Relaxed structures: I-4 Cu2ZnSnSe4(001) on Pm-3m BaSnO3(100)

2 cells of Cu2ZnSnSe4(001) on 4 of BaSnO3(100), with [110] along [010]; the film is strained by +2.7% and +2.7% in the plane and −3.7% along its normal. The learned potential PET-MAD placed the film on the substrate, for up to three pairs of terminations. DFT then relaxed up to 6 Å on each side of the interface, with the rest of the substrate held and the rest of the film rigid, and the same atoms of each slab alone.

The interface (20 Ba, 16 Cu, 60 O, 32 Se, 28 Sn and 8 Zn atoms), relaxed in r2SCAN+rVV10:
164
Lattice="8.2465 0 0 0 8.2465 0 0 0 56" pbc="T T F"
O 2.059 2.06 7.284
O 6.182 2.06 7.284
O 2.059 6.183 7.284
O 6.182 6.183 7.284
Ba 0.001 4.122 7.408
Ba 4.125 4.122 7.408
Ba 0.001 8.245 7.408
Ba 4.125 8.245 7.408
O 0 2.06 9.344
Sn 2.061 2.059 9.323
O 4.123 2.06 9.344
Sn 6.184 2.059 9.323
O 2.062 4.122 9.344
O 6.185 4.122 9.344
O 0 6.183 9.344
Sn 2.061 6.183 9.323
O 4.123 6.183 9.344
Sn 6.184 6.183 9.323
O 2.062 8.245 9.344
O 6.185 8.245 9.344
O 2.061 2.062 11.393
O 6.184 2.062 11.393
Ba 4.121 4.12 11.422
Ba 8.244 4.12 11.422
O 2.061 6.185 11.393
O 6.184 6.185 11.393
Ba 4.121 8.244 11.422
Ba 8.244 8.244 11.422
O 2.062 0 13.457
O 6.185 0 13.457
O 0 2.062 13.457
Sn 2.062 2.062 13.457
O 4.123 2.062 13.457
Sn 6.185 2.062 13.457
O 2.062 4.123 13.457
O 6.185 4.123 13.457
O 0 6.185 13.457
Sn 2.062 6.185 13.457
O 4.123 6.185 13.457
Sn 6.185 6.185 13.457
Ba 0 0 15.518
Ba 4.123 0 15.518
O 2.062 2.062 15.518
O 6.185 2.062 15.518
Ba 0 4.123 15.518
Ba 4.123 4.123 15.518
O 2.062 6.185 15.518
O 6.185 6.185 15.518
O 2.062 0 17.58
O 6.185 0 17.58
O 0 2.062 17.58
Sn 2.062 2.062 17.58
O 4.123 2.062 17.58
Sn 6.185 2.062 17.58
O 2.062 4.123 17.58
O 6.185 4.123 17.58
O 0 6.185 17.58
Sn 2.062 6.185 17.58
O 4.123 6.185 17.58
Sn 6.185 6.185 17.58
Ba 0 0 19.642
Ba 4.123 0 19.642
O 2.062 2.062 19.642
O 6.185 2.062 19.642
Ba 0 4.123 19.642
Ba 4.123 4.123 19.642
O 2.062 6.185 19.642
O 6.185 6.185 19.642
O 2.072 0.001 21.711
O 6.175 0 21.723
O 8.245 2.047 21.672
Sn 2.061 2.063 21.703
O 4.122 2.06 21.716
Sn 6.183 2.065 21.703
O 2.066 4.124 21.668
O 6.178 4.122 21.656
Sn 2.062 6.185 21.704
O 4.123 6.187 21.72
Sn 6.183 6.181 21.702
O 8.246 6.199 21.666
Ba 4.124 0.001 23.73
Ba 0.001 4.125 23.653
Ba 0.004 8.242 23.727
O 1.988 2.144 23.77
O 6.248 2.164 23.772
Ba 4.111 4.121 23.761
O 1.979 6.113 23.77
O 6.263 6.081 23.767
O 1.995 0.004 25.533
O 6.267 8.244 25.538
O 4.121 2.111 25.621
O 4.129 6.14 25.578
Sn 2.123 1.979 25.841
Sn 6.128 1.991 25.834
Sn 6.125 6.247 25.829
Sn 2.137 6.262 25.845
O 1.87 4.135 25.908
O 8.234 2.305 25.955
O 6.38 4.122 26.028
O 8.231 5.945 25.956
Sn 0.11 4.127 27.076
Se 6.018 1.855 28.514
Se 1.885 2.266 28.496
Se 1.9 6.498 28.455
Se 6.04 6.456 28.508
Cu 6.137 4.148 28.622
Cu 8.149 5.679 29.429
Zn 8.145 1.6 29.723
Cu 3.945 2.088 29.723
Zn 3.91 6.139 29.69
Se 4.066 0.013 31.061
Se 8.24 3.839 31.064
Se 3.894 4.088 31.102
Se 8.008 7.851 31.093
Cu 1.912 4.013 32.513
Sn 6.085 4.008 32.487
Sn 1.924 8.124 32.484
Cu 6.036 8.134 32.48
Se 6.082 1.841 33.92
Se 1.909 2.044 33.919
Se 1.958 5.964 33.92
Se 6.032 6.168 33.919
Zn 3.995 1.943 35.229
Cu 8.118 1.942 35.222
Cu 3.995 6.065 35.222
Zn 8.118 6.066 35.229
Se 4.089 4.031 36.531
Se 8.014 3.975 36.53
Se 3.891 8.098 36.53
Se 8.212 8.155 36.531
Sn 1.927 4.004 37.956
Cu 6.053 4.003 37.951
Cu 1.93 8.126 37.951
Sn 6.051 8.127 37.956
Se 1.958 1.841 39.378
Se 6.032 2.044 39.377
Se 6.082 5.964 39.378
Se 1.909 6.168 39.377
Cu 3.995 1.942 40.679
Zn 8.118 1.943 40.687
Zn 3.995 6.066 40.687
Cu 8.118 6.065 40.679
Se 3.891 3.975 41.988
Se 8.212 4.031 41.989
Se 8.014 8.098 41.988
Se 4.089 8.155 41.989
Cu 1.93 4.003 43.409
Sn 6.051 4.004 43.414
Sn 1.927 8.127 43.414
Cu 6.053 8.126 43.409
Se 6.109 1.809 44.73
Se 6.013 6.195 44.722
Se 1.913 2.103 44.939
Se 2.008 5.923 44.925
Zn 4.117 2.066 46.127
Zn 8.052 5.966 46.095
Cu 8.055 2.079 46.151
Cu 4.155 6.095 46.355
Se 7.834 8.116 47.382
Se 4.86 4.037 47.502
Se 7.325 3.982 47.482
Se 4.015 0.014 47.553
Cu 1.804 7.849 47.66
Sn 5.912 6.776 48.733

The strained slab of I-4 Cu2ZnSnSe4(001) alone (16 Cu, 32 Se, 8 Sn and 8 Zn atoms), relaxed in r2SCAN+rVV10:
64
Lattice="8.2465 0 0 0 8.2465 0 0 0 34.56" pbc="T T F"
Sn 3.103 3.903 6.871
Se 5.938 1.729 7.449
Cu 5.698 3.984 7.358
Se 1.911 1.738 7.512
Se 5.956 6.241 7.492
Se 1.895 6.042 7.7
Zn 7.988 2.043 8.655
Cu 7.96 6.009 8.747
Cu 3.97 2.096 8.85
Zn 4.021 6.326 8.904
Se 7.986 8.098 10.075
Se 8.201 4.02 10.184
Se 4.086 0.102 10.268
Se 3.858 4.118 10.264
Cu 1.88 4.022 11.63
Sn 6.046 4.025 11.594
Cu 6.113 8.149 11.586
Sn 1.87 8.153 11.569
Se 6.057 1.867 13.037
Se 1.884 2.07 13.036
Se 1.934 5.99 13.037
Se 6.007 6.193 13.036
Zn 3.971 1.968 14.346
Cu 8.094 1.967 14.339
Cu 3.97 6.091 14.339
Zn 8.094 6.092 14.346
Se 7.989 4.001 15.647
Se 4.065 4.057 15.649
Se 3.866 8.124 15.647
Se 8.188 8.18 15.649
Sn 1.903 4.03 17.074
Cu 6.029 4.028 17.069
Cu 1.905 8.152 17.069
Sn 6.026 8.153 17.074
Se 1.934 1.867 18.495
Se 6.007 2.07 18.494
Se 6.057 5.99 18.495
Se 1.884 6.193 18.494
Cu 3.97 1.967 19.797
Zn 8.094 1.968 19.804
Zn 3.971 6.092 19.804
Cu 8.094 6.091 19.797
Se 3.866 4.001 21.105
Se 8.188 4.057 21.107
Se 7.989 8.124 21.105
Se 4.065 8.18 21.107
Cu 1.905 4.028 22.526
Sn 6.026 4.03 22.531
Sn 1.903 8.153 22.531
Cu 6.029 8.152 22.526
Se 6.084 1.835 23.848
Se 5.988 6.22 23.84
Se 1.984 5.949 24.043
Se 1.889 2.128 24.056
Zn 4.092 2.091 25.244
Zn 8.027 5.992 25.213
Cu 8.031 2.105 25.269
Cu 4.13 6.12 25.473
Se 7.809 8.141 26.499
Se 7.301 4.008 26.6
Se 4.835 4.063 26.619
Se 3.991 0.04 26.671
Cu 1.779 7.874 26.778
Sn 5.888 6.802 27.851

The interface (20 Ba, 16 Cu, 60 O, 32 Se, 28 Sn and 8 Zn atoms), relaxed in r2SCAN+rVV10:
164
Lattice="8.2465 0 0 0 8.2465 0 0 0 53.76" pbc="T T F"
O 2.059 2.06 6.606
O 6.182 2.06 6.606
O 2.059 6.183 6.606
O 6.182 6.183 6.606
Ba 0.001 4.122 6.73
Ba 4.125 4.122 6.73
Ba 0.001 8.245 6.73
Ba 4.125 8.245 6.73
Sn 2.061 2.059 8.645
Sn 6.184 2.059 8.645
Sn 2.061 6.183 8.645
Sn 6.184 6.183 8.645
O 0 2.06 8.666
O 4.123 2.06 8.666
O 2.062 4.122 8.667
O 6.185 4.122 8.667
O 0 6.183 8.666
O 4.123 6.183 8.666
O 2.062 8.245 8.667
O 6.185 8.245 8.667
O 2.061 2.062 10.716
O 6.184 2.062 10.716
Ba 4.121 4.12 10.745
Ba 8.244 4.12 10.745
O 2.061 6.185 10.716
O 6.184 6.185 10.716
Ba 4.121 8.244 10.745
Ba 8.244 8.244 10.745
O 2.062 0 12.779
O 6.185 0 12.779
O 0 2.062 12.779
Sn 2.062 2.062 12.779
O 4.123 2.062 12.779
Sn 6.185 2.062 12.779
O 2.062 4.123 12.779
O 6.185 4.123 12.779
O 0 6.185 12.779
Sn 2.062 6.185 12.779
O 4.123 6.185 12.779
Sn 6.185 6.185 12.779
Ba 0 0 14.841
Ba 4.123 0 14.841
O 2.062 2.062 14.841
O 6.185 2.062 14.841
Ba 0 4.123 14.841
Ba 4.123 4.123 14.841
O 2.062 6.185 14.841
O 6.185 6.185 14.841
O 2.062 0 16.902
O 6.185 0 16.902
O 0 2.062 16.902
Sn 2.062 2.062 16.902
O 4.123 2.062 16.902
Sn 6.185 2.062 16.902
O 2.062 4.123 16.902
O 6.185 4.123 16.902
O 0 6.185 16.902
Sn 2.062 6.185 16.902
O 4.123 6.185 16.902
Sn 6.185 6.185 16.902
Ba 0 0 18.964
Ba 4.123 0 18.964
O 2.062 2.062 18.964
O 6.185 2.062 18.964
Ba 0 4.123 18.964
Ba 4.123 4.123 18.964
O 2.062 6.185 18.964
O 6.185 6.185 18.964
O 2.065 0.001 20.997
O 6.183 0 21.042
O 0.001 2.063 20.992
Sn 2.065 2.054 21.023
O 4.123 2.058 21.043
Sn 6.182 2.058 21.028
O 2.072 4.124 21.033
O 6.175 4.124 20.991
O 0.001 6.185 20.994
Sn 2.065 6.194 21.022
O 4.123 6.19 21.042
Sn 6.182 6.189 21.029
Ba 8.23 4.123 22.934
Ba 4.131 0 23.097
Ba 8.236 0.004 23.11
O 1.987 2.024 23.085
O 6.253 2.113 23.089
Ba 4.157 4.128 23.106
O 6.248 6.128 23.093
O 1.992 6.226 23.084
O 6.231 0.001 24.914
O 4.114 2.1 24.966
O 4.116 6.147 24.983
Sn 2.107 2.066 25.132
O 1.883 4.127 25.104
Sn 2.099 6.187 25.13
O 1.997 0.003 25.214
Sn 6.131 2.021 25.177
O 6.337 4.113 25.151
Sn 6.143 6.242 25.181
O 0.012 2.233 25.31
O 0.008 6.016 25.303
Zn 8.202 4.124 25.976
Cu 2.034 8.221 27.385
Se 6.344 1.673 27.839
Se 1.974 2.207 27.893
Se 6.091 5.824 27.853
Se 2.222 6.001 27.9
Sn 4.235 2.126 29.175
Sn 8.213 6.309 29.178
Cu 8.199 2.187 29.264
Cu 4.212 6.262 29.281
Se 8.222 0.195 30.675
Se 0.064 4.143 30.66
Se 4.127 4.262 30.674
Se 4.184 8.225 30.663
Zn 2.088 0.062 31.956
Cu 6.205 0.053 31.982
Cu 2.094 4.182 31.976
Zn 6.225 4.183 31.965
Se 6.113 2.095 33.276
Se 2.188 2.151 33.277
Se 1.99 6.218 33.276
Se 6.311 6.274 33.277
Sn 0.026 2.124 34.702
Cu 4.152 2.123 34.697
Cu 0.029 6.246 34.697
Sn 4.15 6.247 34.702
Se 4.131 0.164 36.123
Se 4.18 4.084 36.124
Se 0.008 4.287 36.123
Se 0.057 8.207 36.124
Cu 2.094 0.061 37.426
Zn 6.217 0.062 37.433
Zn 2.094 4.186 37.433
Cu 6.217 4.185 37.426
Se 1.99 2.095 38.734
Se 6.311 2.151 38.735
Se 6.113 6.218 38.734
Se 2.188 6.274 38.735
Cu 0.029 2.123 40.155
Sn 4.15 2.124 40.16
Sn 0.026 6.247 40.16
Cu 4.152 6.246 40.155
Se 0.008 0.164 41.58
Se 0.057 4.084 41.582
Se 4.131 4.287 41.58
Se 4.18 8.207 41.582
Zn 2.094 0.062 42.891
Cu 6.217 0.061 42.883
Cu 2.094 4.185 42.883
Zn 6.217 4.186 42.891
Se 6.237 2.087 44.201
Se 2.314 2.155 44.163
Se 1.862 6.218 44.16
Se 6.19 6.285 44.202
Sn 0.193 2.262 45.615
Sn 3.983 6.109 45.611
Cu 4.314 2.138 45.703
Cu 8.113 6.221 45.707
Se 0.225 0.061 47.039
Se 3.949 0.062 47.039
Zn 6.21 0.058 46.973
Se 3.975 4.07 47.144
Cu 6.216 4.184 47.105
Se 0.211 4.298 47.151

The strained slab of I-4 Cu2ZnSnSe4(001) alone (16 Cu, 32 Se, 8 Sn and 8 Zn atoms), relaxed in r2SCAN+rVV10:
64
Lattice="8.2465 0 0 0 8.2465 0 0 0 33.6" pbc="T T F"
Cu 2.086 0.079 7.039
Se 1.963 2.316 7.12
Se 2.223 6.087 7.115
Se 6.18 2.041 7.234
Se 6.255 6.567 7.194
Zn 5.979 4.314 7.44
Cu 0.042 2.118 8.586
Cu 4.201 6.198 8.555
Sn 0.182 6.328 8.648
Sn 3.993 2.009 8.654
Se 0.045 4.114 10.04
Se 4.129 4.243 10.044
Se 8.245 0.218 10.109
Se 4.179 8.129 10.113
Zn 2.087 0.063 11.399
Cu 6.211 0.063 11.395
Cu 2.073 4.188 11.37
Zn 6.218 4.187 11.376
Se 6.113 2.097 12.69
Se 2.188 2.153 12.692
Se 1.99 6.22 12.69
Se 6.311 6.276 12.692
Sn 0.026 2.126 14.117
Cu 4.152 2.124 14.112
Cu 0.029 6.248 14.112
Sn 4.149 6.249 14.117
Se 4.131 0.166 15.537
Se 4.18 4.086 15.538
Se 0.007 4.289 15.537
Se 0.057 8.209 15.538
Cu 2.094 0.063 16.84
Zn 6.217 0.064 16.847
Zn 2.094 4.188 16.847
Cu 6.217 4.187 16.84
Se 1.99 2.097 18.148
Se 6.311 2.153 18.149
Se 6.113 6.22 18.148
Se 2.188 6.276 18.149
Cu 0.029 2.124 19.569
Sn 4.149 2.126 19.574
Sn 0.026 6.249 19.574
Cu 4.152 6.248 19.569
Se 0.007 0.166 20.995
Se 0.057 4.086 20.996
Se 4.131 4.289 20.995
Se 4.18 8.209 20.996
Zn 2.094 0.064 22.305
Cu 6.217 0.063 22.298
Cu 2.094 4.187 22.298
Zn 6.217 4.188 22.305
Se 6.237 2.089 23.615
Se 2.314 2.157 23.578
Se 1.862 6.22 23.575
Se 6.19 6.286 23.616
Sn 0.193 2.264 25.03
Sn 3.982 6.111 25.025
Cu 4.314 2.14 25.117
Cu 8.113 6.223 25.122
Zn 6.209 0.06 26.387
Se 0.225 0.063 26.453
Se 3.948 0.064 26.454
Cu 6.216 4.186 26.519
Se 3.975 4.072 26.559
Se 0.211 4.3 26.565

The interface (20 Ba, 16 Cu, 60 O, 32 Se, 28 Sn and 8 Zn atoms), relaxed in r2SCAN+rVV10:
164
Lattice="8.2465 0 0 0 8.2465 0 0 0 56" pbc="T T F"
Sn 2.06 2.06 7.587
O 4.122 2.059 7.569
Sn 6.183 2.06 7.587
O 8.245 2.059 7.569
O 2.064 4.122 7.568
O 6.187 4.122 7.568
Sn 2.06 6.184 7.587
O 4.122 6.182 7.569
Sn 6.183 6.184 7.587
O 8.245 6.182 7.569
O 2.064 8.245 7.568
O 6.187 8.245 7.568
O 2.062 2.061 9.613
O 6.185 2.061 9.613
Ba 4.122 4.12 9.56
Ba 8.245 4.12 9.56
O 2.062 6.184 9.613
O 6.185 6.184 9.613
Ba 4.122 8.243 9.56
Ba 8.245 8.243 9.56
O 0.001 2.061 11.669
Sn 2.062 2.06 11.675
O 4.124 2.061 11.669
Sn 6.186 2.06 11.675
O 2.064 4.122 11.67
O 6.187 4.122 11.67
O 0.001 6.184 11.669
Sn 2.062 6.183 11.675
O 4.124 6.184 11.669
Sn 6.186 6.183 11.675
O 2.064 8.245 11.67
O 6.187 8.245 11.67
Ba 0 0 13.73
Ba 4.123 0 13.73
O 2.062 2.062 13.73
O 6.185 2.062 13.73
Ba 0 4.123 13.73
Ba 4.123 4.123 13.73
O 2.062 6.185 13.73
O 6.185 6.185 13.73
O 2.062 0 15.791
O 6.185 0 15.791
O 0 2.062 15.791
Sn 2.062 2.062 15.791
O 4.123 2.062 15.791
Sn 6.185 2.062 15.791
O 2.062 4.123 15.791
O 6.185 4.123 15.791
O 0 6.185 15.791
Sn 2.062 6.185 15.791
O 4.123 6.185 15.791
Sn 6.185 6.185 15.791
Ba 0 0 17.853
Ba 4.123 0 17.853
O 2.062 2.062 17.853
O 6.185 2.062 17.853
Ba 0 4.123 17.853
Ba 4.123 4.123 17.853
O 2.062 6.185 17.853
O 6.185 6.185 17.853
O 2.062 0 19.915
O 6.185 0 19.915
O 0 2.062 19.915
Sn 2.062 2.062 19.915
O 4.123 2.062 19.915
Sn 6.185 2.062 19.915
O 2.062 4.123 19.915
O 6.185 4.123 19.915
O 0 6.185 19.915
Sn 2.062 6.185 19.915
O 4.123 6.185 19.915
Sn 6.185 6.185 19.915
O 2.061 2.062 21.959
O 6.186 2.064 21.982
Ba 4.135 4.126 21.963
Ba 8.236 4.127 21.966
O 2.062 6.186 21.972
O 6.185 6.184 21.981
Ba 4.135 8.244 21.966
Ba 8.236 8.244 21.963
O 2.052 0.001 23.974
Sn 2.062 2.063 23.998
O 4.142 2.055 24.029
O 8.229 2.071 24.031
O 2.074 4.125 23.973
Sn 2.063 6.186 24.023
Sn 6.186 2.063 24.061
O 6.171 4.134 24.105
O 4.152 6.195 24.066
Sn 6.186 6.186 24.068
O 8.22 6.177 24.066
O 6.202 8.238 24.096
Ba 0.125 0.031 26.032
O 2.062 2.064 25.997
Ba 4.001 4.095 26.033
O 2.062 6.184 26.016
Ba 3.993 0.032 26.056
O 6.182 2.054 26.116
Ba 0.139 4.098 26.057
O 6.186 6.19 26.208
Cu 6.193 2.078 28.006
Zn 6.193 6.195 28.068
Se 2.053 0.047 28.969
Se 2.1 4.154 28.969
Se 6.291 0.058 29.213
Se 6.108 4.088 29.217
Sn 3.962 0.024 30.546
Sn 0.192 4.132 30.547
Cu 3.92 4.162 30.503
Cu 0.232 8.238 30.501
Se 0.051 1.946 31.935
Se 4.105 2.209 31.935
Se 4.17 6.092 31.948
Se 8.231 6.311 31.948
Cu 2.078 2.078 33.244
Zn 6.201 2.079 33.237
Zn 2.077 6.203 33.25
Cu 6.2 6.201 33.254
Se 2.176 0.045 34.557
Se 1.978 4.112 34.556
Se 6.299 4.168 34.557
Se 6.101 8.236 34.556
Sn 0.014 0.018 35.982
Cu 4.14 0.017 35.977
Cu 0.017 4.14 35.977
Sn 4.138 4.141 35.982
Se 4.168 1.978 37.404
Se 8.242 2.181 37.403
Se 0.045 6.101 37.404
Se 4.119 6.304 37.403
Zn 2.082 2.08 38.713
Cu 6.205 2.079 38.706
Cu 2.082 6.202 38.706
Zn 6.205 6.203 38.713
Se 6.299 0.045 40.015
Se 6.101 4.112 40.014
Se 2.176 4.168 40.015
Se 1.978 8.236 40.014
Cu 0.017 0.017 41.435
Sn 4.138 0.018 41.44
Sn 0.014 4.141 41.44
Cu 4.14 4.14 41.435
Se 0.045 1.978 42.862
Se 4.119 2.181 42.86
Se 4.168 6.101 42.862
Se 8.242 6.304 42.86
Cu 2.082 2.079 44.163
Zn 6.205 2.08 44.171
Zn 2.082 6.203 44.171
Cu 6.205 6.202 44.163
Se 6.425 4.172 45.443
Se 5.973 8.236 45.44
Se 2.055 0.055 45.482
Se 2.101 4.105 45.481
Sn 4.304 4.279 46.895
Sn 8.094 8.127 46.891
Cu 0.178 4.155 46.983
Cu 3.978 8.238 46.987
Zn 2.074 2.075 48.253
Se 4.337 2.078 48.319
Se 8.06 2.079 48.319
Se 8.086 6.088 48.424
Cu 2.08 6.201 48.385
Se 4.322 6.315 48.431
